Relaxed structures from a DFT study of SiO adsorbed on Ru/Si-terminated CsCl-type RuSi(110)

They can include metastable forms and reference structures, such as a clean host or a free molecule. Learned potentials proposed many of the starting structures, and made any amorphous part.

A slab (ORu32Si33), relaxed in rev-vdW-DF2 with the first 32 atoms held:
66
Lattice="10.1525 0 0 -3.3842 9.5719 0 0 0 22.5" pbc="T T F"
Ru 0.846 1.196 6
Si 3.384 1.196 6
Ru 5.922 1.196 6
Si 8.46 1.196 6
Si 0 3.59 6
Ru 2.538 3.59 6
Si 5.076 3.59 6
Ru 7.614 3.59 6
Ru -0.846 5.982 6
Si 1.692 5.982 6
Ru 4.23 5.982 6
Si 6.768 5.982 6
Si -1.692 8.375 6
Ru 0.846 8.375 6
Si 3.384 8.375 6
Ru 5.922 8.375 6
Si 0 0 8.072
Ru 2.538 0 8.072
Si 5.076 0 8.072
Ru 7.614 0 8.072
Ru -0.846 2.393 8.072
Si 1.692 2.393 8.072
Ru 4.23 2.393 8.072
Si 6.768 2.393 8.072
Si -1.692 4.786 8.072
Ru 0.846 4.786 8.072
Si 3.384 4.786 8.072
Ru 5.922 4.786 8.072
Ru -2.538 7.179 8.072
Si 0 7.179 8.072
Ru 2.538 7.179 8.072
Si 5.076 7.179 8.072
Ru 0.834 1.207 10.112
Ru 5.934 1.187 10.112
Ru 2.537 3.592 10.088
Ru 7.629 3.582 10.112
Ru -0.843 5.982 10.088
Ru 4.228 5.984 10.088
Ru 0.848 8.374 10.088
Ru 5.909 8.384 10.113
Si 3.384 1.196 10.181
Si 8.46 1.195 10.203
Si 0.024 3.622 10.152
Si 5.065 3.597 10.177
Si 1.693 5.983 10.184
Si 6.768 5.982 10.181
Si 3.363 8.344 10.151
Si -1.68 8.367 10.177
Ru 4.211 2.4 12.124
Ru 0.844 4.784 12.124
Ru 5.91 4.8 12.124
Ru -2.525 7.163 12.124
Ru 2.541 7.184 12.123
Ru -0.828 9.565 12.123
Ru 7.624 0.014 12.184
Si 6.708 2.435 12.205
Ru 9.297 2.38 12.181
Si -3.323 9.528 12.205
Si 5.083 0.009 12.299
Si 1.685 2.385 12.297
Si 3.38 4.79 12.279
Si 8.455 4.776 12.296
Si 0.005 7.176 12.279
Si 5.082 7.188 12.299
Si 8.467 1.196 14.081
O 8.472 1.193 15.614

A slab (ORu32Si33), relaxed in rev-vdW-DF2 with the first 32 atoms held:
66
Lattice="10.1525 0 0 -3.3842 9.5719 0 0 0 22.5" pbc="T T F"
Ru 0.846 1.196 6
Si 3.384 1.196 6
Ru 5.922 1.196 6
Si 8.46 1.196 6
Si 0 3.59 6
Ru 2.538 3.59 6
Si 5.076 3.59 6
Ru 7.614 3.59 6
Ru -0.846 5.982 6
Si 1.692 5.982 6
Ru 4.23 5.982 6
Si 6.768 5.982 6
Si -1.692 8.375 6
Ru 0.846 8.375 6
Si 3.384 8.375 6
Ru 5.922 8.375 6
Si 0 0 8.072
Ru 2.538 0 8.072
Si 5.076 0 8.072
Ru 7.614 0 8.072
Ru -0.846 2.393 8.072
Si 1.692 2.393 8.072
Ru 4.23 2.393 8.072
Si 6.768 2.393 8.072
Si -1.692 4.786 8.072
Ru 0.846 4.786 8.072
Si 3.384 4.786 8.072
Ru 5.922 4.786 8.072
Ru -2.538 7.179 8.072
Si 0 7.179 8.072
Ru 2.538 7.179 8.072
Si 5.076 7.179 8.072
Ru 0.852 1.204 10.068
Ru 5.911 1.198 10.084
Ru 2.533 3.582 10.068
Ru 7.626 3.588 10.084
Ru -0.841 5.972 10.084
Ru 4.215 5.962 10.081
Ru 0.841 8.386 10.084
Ru 5.937 8.396 10.08
Si 3.366 1.209 10.184
Si 8.482 1.216 10.159
Si 0.018 3.577 10.184
Si 5.055 3.57 10.158
Si 1.681 5.956 10.159
Si -1.681 8.402 10.158
Si 6.737 6.004 10.257
Si 3.415 8.353 10.257
Ru 2.482 0.02 12.127
Ru -0.808 2.347 12.127
Ru 4.194 2.439 12.127
Ru 0.901 4.766 12.127
Si 4.977 0.07 12.172
Ru 7.534 0.097 12.177
Si -1.593 4.716 12.172
Ru 6.003 4.688 12.177
Ru -2.42 7.136 12.177
Ru 2.419 7.223 12.177
Si 1.693 2.393 12.255
Si 3.517 4.974 12.288
Si 6.636 9.385 12.287
Si 6.769 2.393 12.361
Si -0.001 7.178 12.361
Si 6.227 6.363 13.757
Si 3.923 7.993 13.757
O 5.075 7.179 14.644

A slab (ORu32Si33), relaxed in rev-vdW-DF2 with the first 32 atoms held:
66
Lattice="10.1525 0 0 -3.3842 9.5719 0 0 0 22.5" pbc="T T F"
Ru 0.846 1.196 6
Si 3.384 1.196 6
Ru 5.922 1.196 6
Si 8.46 1.196 6
Si 0 3.59 6
Ru 2.538 3.59 6
Si 5.076 3.59 6
Ru 7.614 3.59 6
Ru -0.846 5.982 6
Si 1.692 5.982 6
Ru 4.23 5.982 6
Si 6.768 5.982 6
Si -1.692 8.375 6
Ru 0.846 8.375 6
Si 3.384 8.375 6
Ru 5.922 8.375 6
Si 0 0 8.072
Ru 2.538 0 8.072
Si 5.076 0 8.072
Ru 7.614 0 8.072
Ru -0.846 2.393 8.072
Si 1.692 2.393 8.072
Ru 4.23 2.393 8.072
Si 6.768 2.393 8.072
Si -1.692 4.786 8.072
Ru 0.846 4.786 8.072
Si 3.384 4.786 8.072
Ru 5.922 4.786 8.072
Ru -2.538 7.179 8.072
Si 0 7.179 8.072
Ru 2.538 7.179 8.072
Si 5.076 7.179 8.072
Ru 0.842 1.204 10.089
Si 3.365 1.169 10.148
Ru 5.892 1.218 10.135
Ru 2.57 3.567 10.137
Ru 7.586 3.609 10.111
Ru -0.849 5.982 10.083
Ru 4.257 5.963 10.11
Ru 0.853 8.374 10.089
Ru 5.924 8.372 10.083
Si 8.47 1.193 10.181
Si -0.005 3.592 10.177
Si 5.083 3.599 10.205
Si 1.685 5.99 10.181
Si 6.782 6.001 10.194
Si -1.688 8.381 10.169
Si 3.388 8.372 10.177
Ru 2.546 0.014 12.115
Ru -0.843 2.407 12.125
Ru 0.825 4.789 12.12
Ru -2.512 7.216 12.119
Ru 2.549 7.188 12.125
Ru 4.242 9.552 12.12
Si 6.825 2.349 12.187
Ru 4.248 2.411 12.246
Si 3.325 4.825 12.187
Ru 5.94 4.813 12.209
Si 0.003 0.02 12.283
Si 1.663 2.381 12.276
Si -1.676 4.807 12.264
Si 0.017 7.187 12.282
Si 5.09 7.2 12.263
Si 1.691 9.54 12.277
Si 4.89 3.335 14.251
O 5.802 4.617 14.433

A slab (ORu32Si33), relaxed in rev-vdW-DF2 with the first 32 atoms held:
66
Lattice="10.1525 0 0 -3.3842 9.5719 0 0 0 22.5" pbc="T T F"
Ru 0.846 1.196 6
Si 3.384 1.196 6
Ru 5.922 1.196 6
Si 8.46 1.196 6
Si 0 3.59 6
Ru 2.538 3.59 6
Si 5.076 3.59 6
Ru 7.614 3.59 6
Ru -0.846 5.982 6
Si 1.692 5.982 6
Ru 4.23 5.982 6
Si 6.768 5.982 6
Si -1.692 8.375 6
Ru 0.846 8.375 6
Si 3.384 8.375 6
Ru 5.922 8.375 6
Si 0 0 8.072
Ru 2.538 0 8.072
Si 5.076 0 8.072
Ru 7.614 0 8.072
Ru -0.846 2.393 8.072
Si 1.692 2.393 8.072
Ru 4.23 2.393 8.072
Si 6.768 2.393 8.072
Si -1.692 4.786 8.072
Ru 0.846 4.786 8.072
Si 3.384 4.786 8.072
Ru 5.922 4.786 8.072
Ru -2.538 7.179 8.072
Si 0 7.179 8.072
Ru 2.538 7.179 8.072
Si 5.076 7.179 8.072
Ru 0.848 1.195 10.088
Ru 5.92 1.198 10.088
Ru 2.54 3.588 10.088
Ru 7.601 3.598 10.112
Ru -0.858 5.993 10.113
Ru 4.242 5.973 10.113
Ru 0.844 8.377 10.089
Ru 5.936 8.367 10.113
Si 3.384 1.197 10.185
Si 8.461 1.196 10.181
Si 0.011 3.582 10.178
Si 5.054 3.557 10.151
Si 1.692 5.982 10.181
Si 6.769 5.982 10.203
Si -1.669 8.408 10.152
Si 3.373 8.383 10.178
Ru 7.602 0.015 12.125
Ru -0.833 2.377 12.125
Ru 4.233 2.397 12.125
Ru 0.865 4.779 12.125
Ru 2.519 7.186 12.125
Ru -0.849 9.569 12.125
Si -1.631 4.743 12.204
Ru 5.932 4.799 12.183
Si 5.015 7.222 12.204
Ru 7.605 7.165 12.183
Si 5.072 0.003 12.28
Si 1.696 2.39 12.281
Si 6.774 2.402 12.299
Si 3.392 4.795 12.299
Si -0.007 7.171 12.298
Si 6.763 9.562 12.299
Si 6.768 5.983 14.079
O 6.764 5.986 15.612

A slab (ORu32Si33), relaxed in rev-vdW-DF2 with the first 32 atoms held:
66
Lattice="10.1525 0 0 -3.3842 9.5719 0 0 0 22.5" pbc="T T F"
Ru 0.846 1.196 6
Si 3.384 1.196 6
Ru 5.922 1.196 6
Si 8.46 1.196 6
Si 0 3.59 6
Ru 2.538 3.59 6
Si 5.076 3.59 6
Ru 7.614 3.59 6
Ru -0.846 5.982 6
Si 1.692 5.982 6
Ru 4.23 5.982 6
Si 6.768 5.982 6
Si -1.692 8.375 6
Ru 0.846 8.375 6
Si 3.384 8.375 6
Ru 5.922 8.375 6
Si 0 0 8.072
Ru 2.538 0 8.072
Si 5.076 0 8.072
Ru 7.614 0 8.072
Ru -0.846 2.393 8.072
Si 1.692 2.393 8.072
Ru 4.23 2.393 8.072
Si 6.768 2.393 8.072
Si -1.692 4.786 8.072
Ru 0.846 4.786 8.072
Si 3.384 4.786 8.072
Ru 5.922 4.786 8.072
Ru -2.538 7.179 8.072
Si 0 7.179 8.072
Ru 2.538 7.179 8.072
Si 5.076 7.179 8.072
Ru 0.84 1.188 10.068
Ru 5.933 1.195 10.084
Ru 2.523 3.569 10.08
Ru 7.619 3.578 10.084
Ru -0.851 5.992 10.085
Ru 4.245 6.003 10.081
Ru 0.833 8.376 10.084
Ru 5.928 8.383 10.068
Si 3.362 1.178 10.158
Si 8.479 1.184 10.183
Si -0.011 3.563 10.159
Si 6.779 6.009 10.158
Si -1.71 8.389 10.184
Si 3.406 8.395 10.159
Si 5.045 3.612 10.257
Si 1.723 5.961 10.257
Ru 2.501 0.047 12.127
Ru -0.79 2.373 12.127
Ru 7.56 7.199 12.127
Ru 4.268 9.528 12.126
Ru 4.311 2.297 12.177
Si 6.868 2.324 12.172
Ru 6.043 4.743 12.176
Ru 0.729 4.83 12.177
Si -0.099 7.25 12.171
Ru 2.457 7.278 12.176
Si 0.001 -0.001 12.255
Si 1.825 2.581 12.288
Si 4.944 6.992 12.288
Si 5.077 0.001 12.361
Si -1.691 4.786 12.361
Si 4.538 3.973 13.757
Si 2.233 5.602 13.756
O 3.386 4.787 14.644
